Relaxed structures: Pm-3m PrCd(100) on Fm-3m Ar(100)

9 cells of PrCd(100) on 10 of Ar(100), with [001] along [01-2]; the film is strained by +0.2% and +0.2% in the plane and −0.5% along its normal. The learned potential PET-MAD placed the film on the substrate, for up to three pairs of terminations. DFT then relaxed up to 6 Å on each side of the interface, with the rest of the substrate held and the rest of the film rigid, and the same atoms of each slab alone.

The interface (70 Ar, 27 Cd and 27 Pr atoms), relaxed in r2SCAN+rVV10:
124
Lattice="3.6603 10.981 0 -10.981 3.6603 0 0 0 43.2" pbc="T T F"
Ar -7.377 3.652 6.929
Ar -3.716 3.652 6.929
Ar -0.056 3.652 6.929
Ar -7.377 7.312 6.929
Ar -3.716 7.312 6.929
Ar -0.056 7.312 6.929
Ar -7.377 10.973 6.929
Ar -3.716 10.973 6.929
Ar -0.056 10.973 6.929
Ar 3.604 10.973 6.929
Ar -1.859 1.823 9.669
Ar -9.18 5.484 9.669
Ar -5.52 5.484 9.669
Ar -1.859 5.484 9.669
Ar 1.801 5.484 9.669
Ar -5.52 9.144 9.669
Ar -1.859 9.144 9.669
Ar 1.801 9.144 9.669
Ar -5.52 12.804 9.669
Ar -1.859 12.804 9.669
Ar 0 0 12.397
Ar -7.321 3.66 12.397
Ar -3.66 3.66 12.397
Ar 0 3.66 12.397
Ar -7.321 7.321 12.397
Ar -3.66 7.321 12.397
Ar 0 7.321 12.397
Ar -7.321 10.981 12.397
Ar -3.66 10.981 12.397
Ar 0 10.981 12.397
Ar -5.49 1.83 14.985
Ar -1.83 1.83 14.985
Ar -9.151 5.49 14.985
Ar -5.491 5.49 14.985
Ar -1.83 5.49 14.985
Ar 1.83 5.49 14.985
Ar -5.491 9.151 14.985
Ar -1.83 9.151 14.985
Ar 1.83 9.151 14.985
Ar -5.491 12.811 14.985
Ar 0 0 17.573
Ar -7.321 3.66 17.573
Ar -3.66 3.66 17.573
Ar 0 3.66 17.573
Ar -7.321 7.321 17.573
Ar -3.66 7.321 17.573
Ar 0 7.321 17.573
Ar -7.321 10.981 17.573
Ar -3.66 10.981 17.573
Ar 0 10.981 17.573
Ar -5.448 1.851 20.282
Ar -1.801 1.853 20.29
Ar -9.125 5.503 20.291
Ar -5.464 5.51 20.293
Ar -1.797 5.517 20.291
Ar -9.114 9.16 20.297
Ar -5.449 9.156 20.288
Ar -1.779 9.169 20.291
Ar 1.874 9.166 20.297
Ar -5.453 12.824 20.283
Ar -10.935 3.692 23.004
Ar -7.279 3.662 22.981
Ar -3.619 3.73 23.006
Ar 0.034 3.699 23.02
Ar -7.281 7.31 23.034
Ar -3.593 7.376 23.003
Ar 0.092 7.361 23.029
Ar -7.218 10.985 22.98
Ar -3.566 11.014 22.968
Ar 0.074 11.034 23.003
Cd -2.596 2.555 26.555
Cd -6.272 3.783 26.554
Cd -9.944 5.014 26.556
Cd -1.396 6.18 26.558
Cd -5.066 7.411 26.556
Cd -8.745 8.637 26.558
Cd -0.183 9.834 26.555
Cd -3.846 11.06 26.556
Cd -7.527 12.287 26.554
Pr -3.843 4.978 28.449
Pr -7.503 6.201 28.448
Pr -2.624 8.635 28.446
Pr -6.286 9.857 28.443
Pr 2.257 11.078 28.438
Pr -1.402 12.299 28.43
Pr -5.065 13.52 28.428
Pr -0.183 3.759 28.46
Pr 1.035 7.417 28.453
Cd -2.63 2.53 30.392
Cd -6.288 3.749 30.386
Cd -9.942 4.967 30.39
Cd -1.407 6.201 30.401
Cd -5.064 7.421 30.395
Cd -8.719 8.64 30.399
Cd -0.185 9.866 30.389
Cd -3.842 11.085 30.383
Cd -7.498 12.303 30.387
Pr -0.184 3.757 32.258
Pr -3.844 4.977 32.258
Pr -7.504 6.197 32.258
Pr 1.036 7.418 32.258
Pr -2.624 8.638 32.258
Pr -6.284 9.858 32.258
Pr 2.256 11.078 32.258
Pr -1.404 12.298 32.258
Pr -5.064 13.518 32.258
Cd -2.623 2.534 34.311
Cd -6.283 3.754 34.311
Cd -9.944 4.974 34.311
Cd -1.403 6.194 34.311
Cd -5.063 7.415 34.311
Cd -8.724 8.635 34.311
Cd -0.183 9.855 34.311
Cd -3.843 11.075 34.311
Cd -7.503 12.295 34.311
Pr -0.184 3.749 36.099
Pr -3.844 4.969 36.099
Pr -7.504 6.189 36.099
Pr 1.036 7.409 36.099
Pr -2.624 8.629 36.099
Pr -6.284 9.849 36.099
Pr 2.256 11.069 36.099
Pr -1.404 12.289 36.099
Pr -5.064 13.509 36.099

The strained slab of Pm-3m PrCd(100) alone (27 Cd and 27 Pr atoms), relaxed in r2SCAN+rVV10:
54
Lattice="3.6603 10.981 0 -10.981 3.6603 0 0 0 23.04" pbc="T T F"
Cd -2.604 2.56 6.822
Cd -6.285 3.788 6.821
Cd -9.948 5.017 6.821
Cd -1.397 6.182 6.823
Cd -5.074 7.406 6.82
Cd -8.746 8.633 6.824
Cd -0.175 9.85 6.819
Cd -3.851 11.076 6.816
Cd -7.526 12.291 6.818
Pr -0.187 3.764 8.724
Pr -3.846 4.983 8.711
Pr -7.508 6.205 8.714
Pr 1.032 7.421 8.711
Pr -2.627 8.64 8.697
Pr -6.289 9.861 8.7
Pr 2.256 11.083 8.701
Pr -1.406 12.304 8.689
Pr -5.071 13.525 8.691
Cd -6.291 3.754 10.648
Cd -0.191 9.87 10.647
Cd -3.846 11.088 10.641
Cd -7.503 12.305 10.649
Cd -2.635 2.535 10.654
Cd -9.946 4.974 10.656
Cd -1.411 6.211 10.66
Cd -5.063 7.429 10.654
Cd -8.722 8.649 10.661
Pr -0.188 3.764 12.532
Pr -3.848 4.984 12.532
Pr -7.508 6.204 12.532
Pr 1.032 7.424 12.532
Pr -2.628 8.644 12.532
Pr -6.288 9.864 12.532
Pr 2.253 11.085 12.532
Pr -1.408 12.305 12.532
Pr -5.068 13.525 12.532
Cd -2.627 2.541 14.584
Cd -6.287 3.761 14.584
Cd -9.947 4.981 14.584
Cd -1.407 6.201 14.584
Cd -5.067 7.421 14.584
Cd -8.727 8.641 14.584
Cd -0.187 9.861 14.584
Cd -3.847 11.081 14.584
Cd -7.507 12.301 14.584
Pr -0.188 3.755 16.373
Pr -3.848 4.975 16.373
Pr -7.508 6.195 16.373
Pr 1.032 7.415 16.373
Pr -2.628 8.636 16.373
Pr -6.288 9.856 16.373
Pr 2.252 11.076 16.373
Pr -1.408 12.296 16.373
Pr -5.068 13.516 16.373

The interface (70 Ar, 27 Cd and 27 Pr atoms), relaxed in r2SCAN+rVV10:
124
Lattice="3.6603 10.981 0 -10.981 3.6603 0 0 0 43.2" pbc="T T F"
Ar -7.377 3.652 6.511
Ar -3.716 3.652 6.511
Ar -0.056 3.652 6.511
Ar -7.377 7.312 6.511
Ar -3.716 7.312 6.511
Ar -0.056 7.312 6.511
Ar -7.377 10.973 6.511
Ar -3.716 10.973 6.511
Ar -0.056 10.973 6.511
Ar 3.604 10.973 6.511
Ar -1.859 1.823 9.251
Ar -9.18 5.484 9.251
Ar -5.52 5.484 9.251
Ar -1.859 5.484 9.251
Ar 1.801 5.484 9.251
Ar -5.52 9.144 9.251
Ar -1.859 9.144 9.251
Ar 1.801 9.144 9.251
Ar -5.52 12.804 9.251
Ar -1.859 12.804 9.251
Ar 0 0 11.978
Ar -7.321 3.66 11.978
Ar -3.66 3.66 11.978
Ar 0 3.66 11.978
Ar -7.321 7.321 11.978
Ar -3.66 7.321 11.978
Ar 0 7.321 11.978
Ar -7.321 10.981 11.978
Ar -3.66 10.981 11.978
Ar 0 10.981 11.978
Ar -5.49 1.83 14.567
Ar -1.83 1.83 14.567
Ar -9.151 5.49 14.567
Ar -5.491 5.49 14.567
Ar -1.83 5.49 14.567
Ar 1.83 5.49 14.567
Ar -5.491 9.151 14.567
Ar -1.83 9.151 14.567
Ar 1.83 9.151 14.567
Ar -5.491 12.811 14.567
Ar 0 0 17.155
Ar -7.321 3.66 17.155
Ar -3.66 3.66 17.155
Ar 0 3.66 17.155
Ar -7.321 7.321 17.155
Ar -3.66 7.321 17.155
Ar 0 7.321 17.155
Ar -7.321 10.981 17.155
Ar -3.66 10.981 17.155
Ar 0 10.981 17.155
Ar -1.798 1.849 19.841
Ar -5.456 5.494 19.826
Ar -9.127 9.158 19.846
Ar -5.462 9.162 19.841
Ar -1.798 9.17 19.818
Ar -5.484 12.828 19.826
Ar -5.463 1.861 19.861
Ar -9.118 5.49 19.872
Ar -1.797 5.498 19.865
Ar 1.848 9.158 19.86
Ar -7.2 7.311 22.521
Ar -3.559 7.412 22.501
Ar -7.297 10.946 22.533
Ar -3.675 11.068 22.498
Ar 0.021 11.06 22.544
Ar 0.133 3.614 22.584
Ar -7.273 3.695 22.6
Ar -3.546 3.749 22.625
Ar 0.074 7.342 22.642
Ar -7.318 14.603 22.568
Pr 0.723 3.15 26.987
Pr -2.94 4.366 26.986
Pr -6.604 5.591 27.004
Pr 1.948 6.814 27
Pr -1.718 8.029 26.999
Pr -5.377 9.252 26.998
Pr 3.167 10.471 26.985
Pr -0.496 11.686 26.987
Pr -4.156 12.907 27
Cd -1.717 1.928 28.768
Cd -5.374 3.147 28.769
Cd -9.043 4.368 28.774
Cd -0.498 5.586 28.766
Cd -4.156 6.808 28.767
Cd -7.82 8.032 28.773
Cd 0.726 9.253 28.77
Cd -2.935 10.47 28.773
Cd -6.598 11.693 28.775
Pr 0.723 3.149 30.678
Pr -2.937 4.369 30.677
Pr -6.598 5.587 30.678
Pr 1.941 6.81 30.679
Pr -1.715 8.028 30.678
Pr -5.377 9.249 30.675
Pr 3.163 10.469 30.68
Pr -0.497 11.689 30.679
Pr -4.156 12.911 30.68
Cd -1.717 1.929 32.536
Cd -5.377 3.149 32.536
Cd -9.037 4.369 32.536
Cd -0.497 5.589 32.536
Cd -4.157 6.809 32.536
Cd -7.817 8.03 32.536
Cd 0.723 9.25 32.536
Cd -2.937 10.47 32.536
Cd -6.597 11.69 32.536
Pr 0.72 3.139 34.53
Pr -2.94 4.359 34.53
Pr -6.601 5.58 34.53
Pr 1.94 6.8 34.53
Pr -1.72 8.02 34.53
Pr -5.38 9.24 34.53
Pr 3.16 10.46 34.53
Pr -0.5 11.68 34.53
Pr -4.16 12.9 34.53
Cd -1.717 1.919 36.399
Cd -5.378 3.139 36.399
Cd -9.038 4.359 36.399
Cd -0.497 5.579 36.399
Cd -4.158 6.799 36.399
Cd -7.818 8.019 36.399
Cd 0.723 9.239 36.399
Cd -2.938 10.46 36.399
Cd -6.598 11.68 36.399

The strained slab of Pm-3m PrCd(100) alone (27 Cd and 27 Pr atoms), relaxed in r2SCAN+rVV10:
54
Lattice="3.6603 10.981 0 -10.981 3.6603 0 0 0 23.04" pbc="T T F"
Pr 0.721 3.15 6.941
Pr -2.933 4.369 6.943
Pr -6.596 5.59 6.944
Pr 1.942 6.814 6.938
Pr -1.712 8.031 6.939
Pr -5.375 9.253 6.941
Pr 3.163 10.471 6.941
Pr -0.494 11.69 6.941
Pr -4.157 12.91 6.945
Cd -1.716 1.929 8.707
Cd -5.374 3.149 8.703
Cd -9.038 4.372 8.703
Cd -0.494 5.592 8.703
Cd -4.153 6.812 8.699
Cd -7.819 8.034 8.698
Cd 0.725 9.251 8.706
Cd -2.933 10.469 8.702
Cd -6.6 11.69 8.703
Pr 0.725 3.151 10.626
Pr -2.936 4.371 10.625
Pr -6.596 5.592 10.624
Pr 1.944 6.81 10.627
Pr -1.716 8.03 10.627
Pr -5.377 9.251 10.625
Pr 3.165 10.47 10.627
Pr -0.496 11.691 10.627
Pr -4.157 12.911 10.624
Cd -1.716 1.931 12.506
Cd -5.376 3.152 12.506
Cd -9.037 4.372 12.506
Cd -0.496 5.592 12.506
Cd -4.156 6.812 12.506
Cd -7.816 8.032 12.506
Cd 0.724 9.252 12.506
Cd -2.936 10.472 12.506
Cd -6.596 11.692 12.506
Pr 0.721 3.142 14.5
Pr -2.939 4.362 14.5
Pr -6.6 5.582 14.5
Pr 1.941 6.802 14.5
Pr -1.719 8.022 14.5
Pr -5.38 9.242 14.5
Pr 3.161 10.462 14.5
Pr -0.499 11.683 14.5
Pr -4.16 12.903 14.5
Cd -1.717 1.921 16.369
Cd -5.377 3.141 16.369
Cd -9.037 4.362 16.369
Cd -0.497 5.582 16.369
Cd -4.157 6.802 16.369
Cd -7.817 8.022 16.369
Cd 0.724 9.242 16.369
Cd -2.937 10.462 16.369
Cd -6.597 11.682 16.369
